Relaxed structures from a DFT study of P on N's site at the coherent twin boundary on (111) in BN (F-43m)

They can include metastable forms and reference structures, such as a clean host or a free molecule. Learned potentials proposed many of the starting structures, and made any amorphous part.

A guest at one site (B192N191P), relaxed in r2SCAN:
384
Lattice="7.6573 -4.4209 0 0 8.8419 0 0 0 33.382" pbc="T T T"
N 6.38 -2.21 1.53
N 0 0 1.529
N 2.552 -0.001 1.53
N 5.104 0 1.529
N 7.656 0 1.53
N 1.276 2.21 1.53
N 3.829 2.21 1.53
N 6.381 2.211 1.53
N 2.552 4.42 1.529
N 5.105 4.421 1.53
N 1.276 6.63 1.53
N 3.828 6.63 1.53
B 7.656 -2.947 2.049
B 3.828 -0.738 2.049
B 6.379 -0.736 2.049
B 2.552 1.473 2.049
B 5.105 1.474 2.049
B 1.275 3.684 2.049
B 3.829 3.684 2.049
B 6.383 3.685 2.049
B 2.552 5.892 2.049
B 1.276 8.104 2.049
B 5.105 -2.948 2.051
B 0 5.894 2.051
N 5.105 -2.948 3.614
N 7.655 -2.946 3.609
N 3.828 -0.739 3.609
N 6.377 -0.735 3.609
N 2.552 1.473 3.609
N 5.106 1.474 3.609
N 1.274 3.685 3.609
N 3.83 3.685 3.609
N 6.384 3.686 3.609
N 0 5.894 3.614
N 2.552 5.89 3.609
N 1.276 8.103 3.609
B 6.382 -3.683 4.132
B 5.103 -1.473 4.132
B 7.651 -1.471 4.126
B 1.274 0.736 4.127
B 3.83 0.736 4.127
B 6.379 0.738 4.132
B 2.552 2.949 4.127
B 5.11 2.95 4.126
B 1.275 5.156 4.132
B 3.829 5.156 4.132
B 0.001 7.368 4.132
B 2.552 7.361 4.126
N 6.383 -3.682 5.698
N 5.102 -1.474 5.698
N 7.646 -1.467 5.681
N 1.273 0.735 5.684
N 3.832 0.735 5.684
N 6.379 0.739 5.698
N 2.552 2.951 5.684
N 5.116 2.953 5.681
N 1.275 5.155 5.698
N 3.83 5.155 5.698
N 0.003 7.368 5.698
N 2.552 7.355 5.681
B 6.377 -2.208 6.216
B 0.002 0.001 6.218
B 2.552 -0.021 6.189
B 5.102 0.001 6.218
B 7.652 0.002 6.216
B 1.258 2.221 6.189
B 3.846 2.221 6.189
B 6.385 2.213 6.216
B 2.552 4.418 6.218
B 5.109 4.423 6.216
B 1.277 6.626 6.216
B 3.828 6.626 6.216
N 2.552 -0.031 7.728
N 1.25 2.225 7.728
N 3.855 2.225 7.728
N 6.375 -2.207 7.783
N 0.003 0.002 7.79
N 5.101 0.002 7.79
N 7.65 0.003 7.783
N 6.387 2.214 7.783
N 2.552 4.417 7.79
N 5.111 4.424 7.783
N 1.277 6.624 7.783
N 3.828 6.624 7.783
B 2.552 1.473 8.112
B 5.105 -2.948 8.312
B 7.647 -2.94 8.306
B 3.827 -0.749 8.306
B 6.376 -0.734 8.316
B 5.114 1.481 8.306
B 1.265 3.689 8.306
B 3.84 3.689 8.306
B 6.386 3.687 8.316
B 0 5.894 8.312
B 2.552 5.888 8.316
B 1.277 8.092 8.306
N 5.105 -2.948 9.898
N 7.598 -2.936 9.901
N 3.848 -0.794 9.901
N 6.373 -0.732 9.898
P 2.552 1.473 9.9
N 5.164 1.485 9.901
N 1.237 3.729 9.901
N 3.868 3.729 9.901
N 6.389 3.688 9.898
N 0 5.894 9.898
N 2.552 5.885 9.898
N 1.256 8.048 9.901
B 6.351 -2.206 10.425
B 5.108 -0.002 10.427
B 7.638 0.023 10.425
B 6.41 2.215 10.425
B 2.552 4.425 10.427
B 5.124 4.444 10.425
B 7.654 4.419 10.427
B 1.266 6.603 10.425
B 3.839 6.603 10.425
B 2.552 -0.192 10.497
B 1.11 2.306 10.497
B 3.994 2.306 10.497
N 6.371 -2.206 11.999
N 0.002 0.001 11.994
N 2.552 -0.042 12.043
N 5.103 0.001 11.994
N 7.648 0.005 12
N 1.24 2.231 12.043
N 3.865 2.231 12.043
N 6.39 2.215 12
N 2.552 4.418 11.994
N 5.114 4.426 12
N 1.276 6.62 12
N 3.829 6.62 12
B 6.382 -3.679 12.52
B 5.1 -1.476 12.52
B 7.638 -1.463 12.547
B 1.269 0.732 12.529
B 3.836 0.732 12.529
B 6.38 0.742 12.52
B 2.552 2.955 12.529
B 5.124 2.958 12.547
B 1.272 5.154 12.52
B 3.832 5.154 12.52
B 2.552 7.345 12.547
B 0.005 7.366 12.52
N 6.383 -3.682 14.085
N 5.101 -1.473 14.085
N 7.646 -1.467 14.1
N 1.274 0.735 14.089
N 3.83 0.735 14.089
N 6.378 0.739 14.085
N 2.552 2.949 14.089
N 5.116 2.954 14.1
N 1.275 5.154 14.085
N 3.829 5.154 14.085
N 0.003 7.369 14.085
N 2.552 7.355 14.1
B 5.105 -2.948 14.605
B 7.655 -2.946 14.61
B 3.828 -0.74 14.61
B 6.375 -0.734 14.612
B 2.552 1.473 14.607
B 5.107 1.475 14.61
B 1.273 3.685 14.61
B 3.831 3.685 14.61
B 6.387 3.687 14.612
B 0 5.894 14.605
B 2.552 5.888 14.612
B 1.276 8.102 14.61
N 5.105 -2.948 16.168
N 3.828 -0.738 16.171
N 6.377 -0.735 16.172
N -0.001 1.474 16.171
N 2.552 1.473 16.169
N 5.105 1.474 16.171
N 1.275 3.684 16.171
N 3.829 3.684 16.171
N 6.384 3.686 16.172
N 0 5.894 16.168
N 2.552 5.89 16.172
N 1.276 8.104 16.171
B 6.38 -2.21 16.689
B 0.001 0 16.691
B 2.552 -0.001 16.689
B 5.104 0 16.691
B 7.656 0 16.689
B 1.276 2.21 16.689
B 3.829 2.21 16.689
B 6.382 2.211 16.689
B 2.552 4.419 16.691
B 5.106 4.421 16.689
B 1.276 6.63 16.689
B 3.828 6.63 16.689
N 3.828 -2.211 18.25
N 6.38 -2.211 18.25
N 0 0 18.251
N 2.552 0 18.25
N 5.104 0 18.251
N 1.276 2.21 18.25
N 3.828 2.21 18.25
N 6.381 2.21 18.25
N -0.001 4.421 18.25
N 2.552 4.42 18.251
N 5.105 4.421 18.25
N 1.276 6.631 18.25
B 6.381 -3.684 18.77
B 2.552 -1.474 18.77
B 5.104 -1.474 18.77
B 1.276 0.737 18.77
B 3.828 0.737 18.77
B 6.381 0.737 18.77
B 0 2.947 18.77
B 2.552 2.947 18.77
B 5.105 2.947 18.77
B 1.276 5.157 18.77
B 3.828 5.157 18.77
B 0 7.368 18.77
N 6.381 -3.684 20.331
N 2.552 -1.474 20.331
N 5.104 -1.474 20.331
N 1.276 0.737 20.331
N 3.828 0.737 20.331
N 6.381 0.737 20.331
N 0 2.947 20.331
N 2.552 2.947 20.331
N 5.105 2.947 20.331
N 1.276 5.157 20.331
N 3.828 5.157 20.331
N 0 7.368 20.331
B 5.105 -2.948 20.851
B 1.276 -0.737 20.85
B 3.828 -0.737 20.85
B 6.381 -0.737 20.85
B 0 1.473 20.85
B 2.552 1.473 20.851
B 5.105 1.473 20.85
B 1.276 3.684 20.85
B 3.828 3.684 20.85
B 6.381 3.684 20.85
B 0 5.894 20.851
B 2.552 5.894 20.85
N 5.105 -2.948 22.411
N 1.276 -0.737 22.411
N 3.828 -0.737 22.411
N 6.381 -0.737 22.411
N 0 1.473 22.411
N 2.552 1.473 22.411
N 5.105 1.473 22.411
N 1.276 3.684 22.411
N 3.828 3.684 22.411
N 6.381 3.684 22.411
N 0 5.894 22.411
N 2.552 5.894 22.411
B 3.828 -2.211 22.931
B 6.381 -2.211 22.931
B 0 0 22.931
B 2.552 0 22.931
B 5.105 0 22.931
B 1.276 2.21 22.931
B 3.828 2.21 22.931
B 6.381 2.21 22.931
B 0 4.421 22.931
B 2.552 4.421 22.931
B 5.105 4.421 22.931
B 1.276 6.631 22.931
N 3.828 -2.211 24.491
N 6.381 -2.211 24.491
N 0 0 24.491
N 2.552 0 24.491
N 5.105 0 24.491
N 1.276 2.21 24.491
N 3.828 2.21 24.491
N 6.381 2.21 24.491
N 0 4.421 24.491
N 2.552 4.421 24.491
N 5.105 4.421 24.491
N 1.276 6.631 24.491
B 6.381 -3.684 25.015
B 2.552 -1.474 25.015
B 5.105 -1.474 25.015
B 1.276 0.737 25.015
B 3.828 0.737 25.015
B 6.381 0.737 25.015
B 0 2.947 25.015
B 2.552 2.947 25.015
B 5.105 2.947 25.015
B 1.276 5.157 25.015
B 3.828 5.157 25.015
B 0 7.368 25.015
N 6.381 -3.684 26.588
N 2.552 -1.474 26.588
N 5.105 -1.474 26.588
N 1.276 0.737 26.588
N 3.828 0.737 26.588
N 6.381 0.737 26.588
N 0 2.947 26.588
N 2.552 2.947 26.588
N 5.105 2.947 26.588
N 1.276 5.157 26.588
N 3.828 5.157 26.588
N 0 7.368 26.588
B 3.828 -2.211 27.111
B 6.381 -2.211 27.111
B 0 0 27.111
B 2.552 0 27.111
B 5.105 0 27.111
B 1.276 2.21 27.111
B 3.828 2.21 27.111
B 6.381 2.21 27.111
B 0 4.421 27.111
B 2.552 4.421 27.111
B 5.105 4.421 27.111
B 1.276 6.631 27.111
N 3.828 -2.211 28.67
N 6.381 -2.211 28.67
N 0 0 28.67
N 2.552 0 28.67
N 5.105 0 28.67
N 1.276 2.21 28.67
N 3.828 2.21 28.67
N 6.381 2.21 28.67
N 0 4.421 28.67
N 2.552 4.421 28.67
N 5.105 4.421 28.67
N 1.276 6.631 28.67
B 5.105 -2.948 29.19
B 1.276 -0.737 29.19
B 3.828 -0.737 29.19
B 6.381 -0.737 29.19
B 0 1.473 29.19
B 2.552 1.473 29.19
B 5.105 1.473 29.19
B 1.276 3.684 29.19
B 3.828 3.684 29.19
B 6.381 3.684 29.19
B 0 5.894 29.19
B 2.552 5.894 29.19
N 5.105 -2.948 30.751
N 1.276 -0.737 30.751
N 3.828 -0.737 30.751
N 6.381 -0.737 30.751
N 0 1.473 30.751
N 2.552 1.473 30.751
N 5.105 1.473 30.751
N 1.276 3.684 30.751
N 3.828 3.684 30.751
N 6.381 3.684 30.751
N 0 5.894 30.751
N 2.552 5.894 30.751
B 6.381 -3.684 31.271
B 2.552 -1.474 31.271
B 5.104 -1.474 31.271
B 1.276 0.737 31.27
B 3.828 0.737 31.27
B 6.381 0.737 31.271
B 0 2.947 31.271
B 2.552 2.947 31.27
B 5.105 2.947 31.271
B 1.276 5.157 31.271
B 3.828 5.157 31.271
B 0 7.368 31.271
N 6.381 -3.684 32.831
N 2.552 -1.474 32.832
N 5.104 -1.474 32.831
N 1.276 0.737 32.831
N 3.828 0.737 32.831
N 6.381 0.737 32.831
N -0.001 2.947 32.832
N 2.552 2.947 32.831
N 5.105 2.947 32.832
N 1.276 5.157 32.831
N 3.828 5.157 32.831
N 0 7.368 32.831
B 3.828 -2.211 33.351
B 6.38 -2.211 33.351
B 0 0 33.351
B 2.552 0 33.351
B 5.104 0 33.351
B 1.276 2.21 33.351
B 3.828 2.21 33.351
B 6.381 2.21 33.351
B -0.001 4.421 33.351
B 2.552 4.42 33.351
B 5.105 4.421 33.351
B 1.276 6.631 33.351

A guest at one site (B192N191P), relaxed in r2SCAN:
384
Lattice="7.6573 -4.4209 0 0 8.8419 0 0 0 33.382" pbc="T T T"
N 3.826 -2.209 1.525
N 6.38 -2.21 1.526
N 0 0 1.526
N 2.554 0.001 1.526
N 5.105 0 1.53
N 1.278 2.211 1.526
N 3.832 2.212 1.525
N 6.381 2.209 1.526
N 0 4.417 1.525
N 2.553 4.421 1.53
N 5.104 4.422 1.526
N 1.276 6.63 1.526
B 5.099 -2.944 2.042
B 1.278 -0.738 2.044
B 3.828 -0.736 2.048
B 6.381 -0.738 2.048
B 0 1.476 2.044
B 2.558 1.477 2.042
B 5.107 1.474 2.048
B 1.277 3.683 2.048
B 3.83 3.685 2.048
B 6.38 3.683 2.044
B 0 5.888 2.042
B 2.551 5.895 2.048
N 5.094 -2.941 3.598
N 1.28 -0.739 3.602
N 3.828 -0.735 3.614
N 6.38 -0.739 3.614
N 0 1.478 3.602
N 2.564 1.48 3.598
N 5.107 1.473 3.614
N 1.278 3.682 3.614
N 3.83 3.686 3.614
N 6.378 3.682 3.602
N 0 5.882 3.598
N 2.551 5.894 3.614
B 6.363 -3.673 4.107
B 2.552 -1.474 4.134
B 5.102 -1.472 4.132
B 1.295 0.747 4.107
B 3.832 0.739 4.132
B 6.382 0.733 4.132
B 0 2.947 4.134
B 2.556 2.949 4.132
B 5.105 2.947 4.134
B 1.276 5.154 4.132
B 3.826 5.16 4.132
B 0 7.347 4.107
N 6.354 -3.668 5.648
N 1.304 0.753 5.648
N 0 7.336 5.648
N 2.554 -1.475 5.704
N 5.102 -1.471 5.7
N 3.833 0.738 5.7
N 6.381 0.733 5.7
N 0 2.949 5.704
N 5.104 2.946 5.704
N 2.556 2.95 5.7
N 1.277 5.153 5.7
N 3.825 5.159 5.7
B 0 0 6.022
B 3.831 -2.212 6.229
B 6.377 -2.2 6.22
B 2.564 -0.002 6.22
B 5.105 0 6.225
B 1.28 2.221 6.22
B 3.827 2.209 6.229
B 6.374 2.202 6.22
B 0 4.423 6.229
B 2.553 4.421 6.225
B 5.094 4.419 6.22
B 1.284 6.623 6.22
N 3.835 -2.214 7.799
N 6.357 -2.156 7.802
P 0 0 7.794
N 2.612 -0.006 7.802
N 5.105 0 7.795
N 3.823 2.207 7.799
N 6.346 2.162 7.802
N 1.301 2.265 7.802
N 0 4.428 7.799
N 2.553 4.421 7.795
N 5.045 4.415 7.802
N 1.311 6.583 7.802
B 5.099 -2.944 8.333
B 3.859 -0.738 8.324
B 6.368 -0.71 8.324
B 5.089 1.449 8.324
B 2.559 1.477 8.333
B 1.29 3.711 8.324
B 3.799 3.682 8.324
B 0 5.887 8.333
B 2.569 5.87 8.324
B 1.442 -0.832 8.395
B 0 1.665 8.395
B 6.216 3.588 8.395
N 5.109 -2.949 9.913
N 3.839 -0.74 9.912
N 6.379 -0.727 9.912
N 2.549 1.472 9.913
N 5.098 1.466 9.912
N 1.279 3.694 9.912
N 3.819 3.681 9.912
N 0 5.899 9.913
N 2.56 5.887 9.912
N 1.312 -0.757 9.954
N 0 1.515 9.954
N 6.346 3.664 9.954
B 3.833 -2.213 10.436
B 0 0 10.443
B 5.105 0 10.439
B 3.825 2.208 10.436
B 0 4.426 10.436
B 2.553 4.421 10.439
B 6.377 -2.197 10.453
B 2.567 -0.003 10.453
B 1.281 2.224 10.453
B 6.372 2.2 10.453
B 5.091 4.418 10.453
B 1.286 6.621 10.453
N 3.829 -2.21 12.001
N 6.376 -2.206 12.009
N 0 0 12.001
N 2.56 0.002 12.009
N 5.105 0 12.004
N 1.282 2.215 12.009
N 3.829 2.211 12.001
N 6.38 2.203 12.009
N 0 4.421 12.001
N 2.553 4.421 12.004
N 5.098 4.423 12.009
N 1.278 6.624 12.009
B 6.378 -3.682 12.524
B 2.555 -1.475 12.525
B 5.103 -1.472 12.526
B 1.28 0.739 12.524
B 3.832 0.738 12.526
B 6.381 0.734 12.526
B 0 2.949 12.525
B 2.555 2.949 12.526
B 5.103 2.946 12.525
B 1.277 5.155 12.526
B 3.826 5.159 12.526
B 0 7.365 12.524
N 6.381 -3.684 14.084
N 2.553 -1.474 14.086
N 5.104 -1.473 14.087
N 1.277 0.737 14.084
N 3.83 0.738 14.087
N 6.382 0.735 14.087
N 0 2.948 14.086
N 2.554 2.948 14.087
N 5.105 2.947 14.086
N 1.276 5.156 14.087
N 3.828 5.159 14.087
N 0 7.368 14.084
B 5.104 -2.947 14.605
B 1.277 -0.737 14.604
B 3.829 -0.736 14.606
B 6.381 -0.737 14.606
B 0 1.474 14.604
B 2.554 1.474 14.605
B 5.106 1.473 14.606
B 1.277 3.684 14.606
B 3.829 3.685 14.606
B 6.381 3.684 14.604
B 0 5.894 14.605
B 2.552 5.894 14.606
N 5.105 -2.947 16.166
N 1.276 -0.737 16.166
N 3.829 -0.737 16.167
N 6.381 -0.737 16.167
N 0 1.474 16.166
N 2.553 1.474 16.166
N 5.105 1.474 16.167
N 1.277 3.684 16.167
N 3.829 3.684 16.167
N 6.381 3.684 16.166
N 0 5.895 16.166
N 2.552 5.895 16.167
B 3.829 -2.21 16.686
B 6.381 -2.211 16.686
B 0 0 16.685
B 2.553 0 16.686
B 5.105 0 16.686
B 1.277 2.21 16.686
B 3.829 2.211 16.686
B 6.382 2.211 16.686
B 0 4.421 16.686
B 2.553 4.421 16.686
B 5.105 4.421 16.686
B 1.276 6.631 16.686
N 3.829 -2.21 18.247
N 6.381 -2.211 18.247
N 0 0 18.246
N 2.553 0 18.247
N 5.105 0 18.247
N 1.276 2.21 18.247
N 3.829 2.21 18.247
N 6.381 2.211 18.247
N 0 4.421 18.247
N 2.553 4.421 18.247
N 5.105 4.421 18.247
N 1.276 6.632 18.247
B 6.381 -3.684 18.766
B 2.553 -1.474 18.766
B 5.105 -1.474 18.766
B 1.276 0.737 18.766
B 3.829 0.737 18.766
B 6.381 0.737 18.766
B 0 2.947 18.766
B 2.553 2.947 18.766
B 5.105 2.947 18.766
B 1.277 5.158 18.766
B 3.829 5.158 18.766
B 0 7.368 18.766
N 6.381 -3.684 20.327
N 2.553 -1.474 20.327
N 5.105 -1.474 20.327
N 1.276 0.737 20.327
N 3.829 0.737 20.327
N 6.381 0.737 20.327
N 0 2.947 20.327
N 2.553 2.947 20.327
N 5.105 2.947 20.327
N 1.277 5.158 20.327
N 3.829 5.158 20.327
N 0 7.368 20.327
B 5.105 -2.947 20.847
B 1.277 -0.737 20.847
B 3.829 -0.737 20.847
B 6.381 -0.737 20.847
B 0 1.474 20.847
B 2.553 1.474 20.847
B 5.105 1.474 20.847
B 1.277 3.684 20.847
B 3.829 3.684 20.847
B 6.381 3.684 20.847
B 0 5.895 20.847
B 2.553 5.895 20.847
N 5.105 -2.947 22.408
N 1.277 -0.737 22.408
N 3.829 -0.737 22.408
N 6.381 -0.737 22.408
N 0 1.474 22.408
N 2.553 1.474 22.408
N 5.105 1.474 22.408
N 1.277 3.684 22.408
N 3.829 3.684 22.408
N 6.381 3.684 22.408
N 0 5.895 22.408
N 2.553 5.895 22.408
B 3.829 -2.211 22.927
B 6.381 -2.211 22.927
B 0 0 22.927
B 2.553 0 22.927
B 5.105 0 22.927
B 1.277 2.21 22.927
B 3.829 2.21 22.927
B 6.381 2.21 22.927
B 0 4.421 22.927
B 2.553 4.421 22.927
B 5.105 4.421 22.927
B 1.277 6.631 22.927
N 3.829 -2.211 24.488
N 6.381 -2.211 24.487
N 0 0 24.487
N 2.553 0 24.487
N 5.105 0 24.487
N 1.277 2.21 24.487
N 3.829 2.21 24.488
N 6.381 2.21 24.487
N 0 4.421 24.488
N 2.553 4.421 24.487
N 5.105 4.421 24.487
N 1.277 6.631 24.487
B 6.381 -3.684 25.012
B 2.553 -1.474 25.012
B 5.105 -1.474 25.012
B 1.277 0.737 25.012
B 3.829 0.737 25.012
B 6.381 0.737 25.012
B 0 2.947 25.012
B 2.553 2.947 25.012
B 5.105 2.947 25.012
B 1.277 5.158 25.012
B 3.829 5.158 25.012
B 0 7.368 25.012
N 6.381 -3.684 26.585
N 2.553 -1.474 26.585
N 5.105 -1.474 26.585
N 1.277 0.737 26.585
N 3.829 0.737 26.585
N 6.381 0.737 26.585
N 0 2.947 26.585
N 2.553 2.947 26.585
N 5.105 2.947 26.585
N 1.277 5.158 26.585
N 3.829 5.158 26.585
N 0 7.368 26.585
B 3.829 -2.211 27.107
B 6.381 -2.211 27.107
B 0 0 27.107
B 2.553 0 27.107
B 5.105 0 27.107
B 1.277 2.21 27.107
B 3.829 2.21 27.107
B 6.381 2.21 27.107
B 0 4.421 27.107
B 2.553 4.421 27.107
B 5.105 4.421 27.107
B 1.276 6.631 27.107
N 3.829 -2.211 28.667
N 6.381 -2.211 28.667
N 0 0 28.667
N 2.553 0 28.667
N 5.105 0 28.667
N 1.277 2.21 28.667
N 3.829 2.21 28.667
N 6.381 2.21 28.667
N 0 4.421 28.667
N 2.553 4.421 28.667
N 5.105 4.421 28.667
N 1.276 6.631 28.667
B 5.105 -2.947 29.187
B 1.276 -0.737 29.187
B 3.829 -0.737 29.187
B 6.381 -0.737 29.187
B 0 1.473 29.187
B 2.553 1.474 29.187
B 5.105 1.474 29.187
B 1.277 3.684 29.187
B 3.829 3.684 29.187
B 6.381 3.684 29.187
B 0 5.894 29.187
B 2.553 5.894 29.187
N 5.105 -2.947 30.748
N 1.276 -0.737 30.747
N 3.829 -0.737 30.748
N 6.381 -0.737 30.748
N 0 1.473 30.747
N 2.553 1.474 30.748
N 5.105 1.474 30.748
N 1.277 3.684 30.748
N 3.829 3.684 30.748
N 6.382 3.684 30.747
N 0 5.894 30.748
N 2.553 5.895 30.748
B 6.381 -3.684 31.267
B 2.552 -1.474 31.267
B 5.105 -1.474 31.267
B 1.277 0.737 31.267
B 3.829 0.737 31.267
B 6.381 0.736 31.267
B 0 2.947 31.267
B 2.553 2.947 31.267
B 5.105 2.947 31.267
B 1.277 5.157 31.267
B 3.829 5.158 31.267
B 0 7.368 31.267
N 6.381 -3.684 32.828
N 2.552 -1.473 32.827
N 5.105 -1.473 32.828
N 1.277 0.737 32.828
N 3.83 0.737 32.828
N 6.381 0.736 32.828
N 0 2.947 32.827
N 2.553 2.948 32.828
N 5.106 2.948 32.827
N 1.277 5.157 32.828
N 3.828 5.158 32.828
N 0 7.368 32.828
B 3.827 -2.21 33.347
B 6.381 -2.21 33.347
B 0 0 33.348
B 2.553 0 33.347
B 5.105 0 33.349
B 1.277 2.211 33.347
B 3.831 2.211 33.347
B 6.381 2.21 33.347
B 0 4.419 33.347
B 2.553 4.421 33.349
B 5.105 4.421 33.347
B 1.277 6.631 33.347
